Relaxed surfaces of Sc4N3 (R-3m)

Miller indices refer to the conventional cell with roughly a = 3.2 Å, c = 31.6 Å. A slab's termination, or an adsorbate's site, needn't be the most stable one. Unless it was free, the lattice is the bulk crystal's, which may come from another functional.

A (0001) slab (3 N and 4 Sc atoms), relaxed in r2SCAN:
7
Lattice="3.2068 0 0 -1.6034 2.7772 0 0 0 22.43" pbc="T T F"
Sc 0 0 7.439
N 1.603 0.926 8.561
Sc 0 1.851 9.965
N 0 0 11.215
Sc 1.603 0.926 12.465
N 0 1.851 13.869
Sc 0 0 14.991

A (0001) slab with O added as an adsorbate (12 N, 1 O and 16 Sc atoms), relaxed in r2SCAN with the first 16 atoms held:
29
Lattice="6.4137 0 0 -3.2068 5.5544 0 0 0 22.43" pbc="T T F"
Sc 0 0 6.189
Sc 3.207 0 6.189
Sc -1.603 2.777 6.189
Sc 1.603 2.777 6.189
N 1.603 0.926 7.311
N 4.81 0.926 7.311
N 0 3.703 7.311
N 3.207 3.703 7.311
Sc 0 1.851 8.715
Sc 3.207 1.851 8.715
Sc -1.603 4.629 8.715
Sc 1.603 4.629 8.715
N 0 0 9.965
N 3.207 0 9.965
N -1.603 2.777 9.965
N 1.603 2.777 9.965
Sc 1.586 0.936 11.233
Sc 4.828 0.936 11.233
Sc 0 3.683 11.233
Sc 3.207 3.703 11.193
N 3.207 1.83 12.598
N 0.001 1.852 12.62
N -1.584 4.64 12.598
N 1.584 4.639 12.598
Sc 3.207 0 13.666
Sc 1.675 2.818 13.815
Sc 4.739 2.818 13.816
Sc 3.207 5.472 13.816
O 3.206 3.703 14.77

A (0001) slab (3 N and 4 Sc atoms), relaxed in RPBE:
7
Lattice="3.2424 0 0 -1.6212 2.808 0 0 0 22.5027" pbc="T T F"
Sc 0 0 7.45
N 1.621 0.936 8.556
Sc 0 1.872 9.994
N 0 0 11.251
Sc 1.621 0.936 12.509
N 0 1.872 13.947
Sc 0 0 15.053

A (0001) slab with H added as an adsorbate (1 H, 9 N and 12 Sc atoms), relaxed in RPBE with the first 12 atoms held:
22
Lattice="0 5.616 0 -4.8636 2.808 0 0 0 22.5027" pbc="T T F"
Sc 0 0 6.2
Sc -1.621 2.808 6.2
Sc -3.242 5.616 6.2
N -1.621 0.936 7.306
N -3.242 3.744 7.306
N 0 3.744 7.306
Sc -3.242 1.872 8.744
Sc 0 1.872 8.744
Sc -1.621 4.68 8.744
N 0 0 10.001
N -1.621 2.808 10.001
N -3.242 5.616 10.001
Sc -1.621 0.936 11.251
Sc -3.242 3.744 11.261
Sc 0 3.744 11.261
N -3.245 1.873 12.697
N -4.861 4.681 12.697
N -1.621 4.677 12.697
Sc -0.037 0.022 13.802
Sc -1.621 2.765 13.802
Sc -3.205 5.638 13.802
H -1.621 0.936 14.831

A (0001) slab with H added as an adsorbate (1 H, 9 N and 12 Sc atoms), relaxed in RPBE with the first 12 atoms held:
22
Lattice="0 5.616 0 -4.8636 2.808 0 0 0 22.5027" pbc="T T F"
Sc 0 0 6.2
Sc -1.621 2.808 6.2
Sc -3.242 5.616 6.2
N -1.621 0.936 7.306
N -3.242 3.744 7.306
N 0 3.744 7.306
Sc -3.242 1.872 8.744
Sc 0 1.872 8.744
Sc -1.621 4.68 8.744
N 0 0 10.001
N -1.621 2.808 10.001
N -3.242 5.616 10.001
Sc -1.62 0.935 11.26
Sc -3.242 3.745 11.26
Sc -0.001 3.743 11.26
N -3.242 1.872 12.58
N 0 1.872 12.748
N -1.621 4.68 12.748
Sc -4.797 2.77 13.815
Sc -1.688 2.77 13.815
Sc -3.242 5.693 13.815
H -3.242 1.872 15.05

A (0001) slab with OH added as an adsorbate (1 H, 9 N, 1 O and 12 Sc atoms), relaxed in RPBE with the first 12 atoms held:
23
Lattice="0 5.616 0 -4.8636 2.808 0 0 0 22.5027" pbc="T T F"
Sc 0 0 6.2
Sc -1.621 2.808 6.2
Sc -3.242 5.616 6.2
N -1.621 0.936 7.306
N -3.242 3.744 7.306
N 0 3.744 7.306
Sc -3.242 1.872 8.744
Sc 0 1.872 8.744
Sc -1.621 4.68 8.744
N 0 0 10.001
N -1.621 2.808 10.001
N -3.242 5.616 10.001
Sc -1.621 0.936 11.264
Sc -3.242 3.744 11.264
Sc 0 3.744 11.254
N 0 1.889 12.692
N -1.606 4.671 12.692
N -3.257 7.479 12.692
Sc -1.581 2.831 13.813
Sc -3.283 5.639 13.813
Sc 0 5.569 13.813
O 0 3.744 15.078
H 0 3.744 16.044

A (0001) slab with OH added as an adsorbate (1 H, 9 N, 1 O and 12 Sc atoms), relaxed in RPBE with the first 12 atoms held:
23
Lattice="0 5.616 0 -4.8636 2.808 0 0 0 22.5027" pbc="T T F"
Sc 0 0 6.2
Sc -1.621 2.808 6.2
Sc -3.242 5.616 6.2
N -1.621 0.936 7.306
N -3.242 3.744 7.306
N 0 3.744 7.306
Sc -3.242 1.872 8.744
Sc 0 1.872 8.744
Sc -1.621 4.68 8.744
N 0 0 10.001
N -1.621 2.808 10.001
N -3.242 5.616 10.001
Sc -1.621 0.937 11.263
Sc -3.243 3.743 11.263
Sc 0 3.744 11.262
N -1.621 4.681 12.592
N -3.242 1.874 12.752
N -0.001 1.871 12.751
Sc -1.621 2.878 13.813
Sc -3.186 5.584 13.812
Sc -0.06 5.581 13.813
O -1.63 4.685 15.163
H -1.631 4.686 16.132

A (01-12) slab (12 N and 16 Sc atoms), relaxed in r2SCAN:
28
Lattice="3.2069 0 0 0 10.6631 0 0 0 27.2686" pbc="T T F"
Sc 0 4.176 8.227
N 1.603 2.945 8.631
Sc 0 1.368 9.256
N 1.603 10.649 9.692
Sc 0 9.218 10.234
N 1.603 7.708 10.685
Sc 1.603 3.518 10.812
Sc 0 6.382 11.045
N 0 2.152 11.303
Sc 1.603 0.635 11.84
N 0 9.848 12.303
Sc 1.603 8.403 12.811
N 0 6.858 13.28
Sc 0 2.712 13.476
Sc 1.603 5.54 13.793
N 1.603 1.394 13.988
Sc 0 10.512 14.457
N 1.603 9.067 14.966
Sc 0 7.617 15.428
N 1.603 6.1 15.965
Sc 1.603 1.87 16.224
Sc 0 4.734 16.457
N 0 0.544 16.584
Sc 1.603 9.697 17.035
N 0 8.266 17.577
Sc 1.603 6.884 18.012
N 0 5.307 18.638
Sc 1.603 4.076 19.042

A (10-11) slab (12 N and 16 Sc atoms), relaxed in r2SCAN with the first 14 atoms held:
28
Lattice="3.2069 0 0 -1.6034 10.5419 0 0 0 29.3934" pbc="T T F"
Sc 1.603 1.649 12.282
N 0 8.303 12.624
Sc 0 4.236 12.983
N 0 0.488 13.313
Sc 1.603 7.281 13.644
N 1.603 3.215 14.002
Sc 0 9.868 14.345
Sc 0 1.893 15.048
N 1.603 8.547 15.391
Sc 1.603 4.48 15.75
N 1.603 0.732 16.08
Sc 0 7.525 16.41
N 0 3.458 16.769
Sc 1.603 10.112 17.112
Sc 0 3.395 7.561
N 1.603 2.487 8.456
Sc 0 1.322 9.677
Sc 1.603 4.007 10.19
N 1.603 0.198 10.617
N 0 2.907 11.204
Sc 1.603 9.567 11.659
Sc 1.603 2.194 17.734
N 0 8.855 18.19
N 0 1.022 18.776
Sc 1.603 7.754 19.204
Sc 0 10.44 19.717
N 1.603 9.274 20.938
Sc 0 8.367 21.832

A (11-29) slab (21 N and 28 Sc atoms), relaxed in r2SCAN:
49
Lattice="5.5545 0 0 -0.9257 11.5504 0 0 0 24.6856" pbc="T T F"
Sc 0.672 6.281 7.598
N 3.483 10.562 7.811
Sc 1.729 3.377 7.939
Sc 1.816 11.485 7.948
N 4.645 7.365 8.135
N 0.006 4.453 8.416
Sc 2.956 8.686 8.507
Sc 3.693 5.706 8.98
N 0.978 9.995 9.149
Sc 4.594 2.751 9.313
N 1.819 6.863 9.324
Sc 4.655 10.975 9.372
N 2.744 3.772 9.746
Sc 0.046 8.038 9.924
Sc 0.903 5.03 10.413
N 3.742 9.259 10.49
Sc 1.822 2.058 10.753
N 4.612 6.192 10.902
Sc 1.892 10.311 10.974
N -0.027 3.126 11.268
Sc 2.79 7.353 11.432
Sc 3.693 4.38 11.84
N 0.952 8.626 11.981
Sc 4.611 1.429 12.265
N 1.851 5.541 12.343
Sc 4.647 9.652 12.421
N 2.751 2.455 12.704
Sc 0.01 6.701 12.845
Sc 0.913 3.728 13.253
N 3.73 7.955 13.418
Sc 1.811 0.77 13.712
N 4.646 4.889 13.784
Sc 1.881 9.023 13.933
N -0.039 1.823 14.195
Sc 2.8 6.051 14.273
Sc 3.657 3.043 14.762
N 0.959 7.309 14.939
Sc 4.603 0.106 15.314
N 1.884 4.218 15.361
Sc 4.663 8.33 15.373
N 2.725 1.086 15.537
Sc 0.01 5.375 15.706
Sc 0.747 2.395 16.178
N 3.697 6.628 16.27
N 4.612 3.716 16.551
Sc 1.974 7.704 16.747
Sc 0.962 11.147 16.737
N 0.22 0.519 16.875
Sc 3.031 4.8 17.087
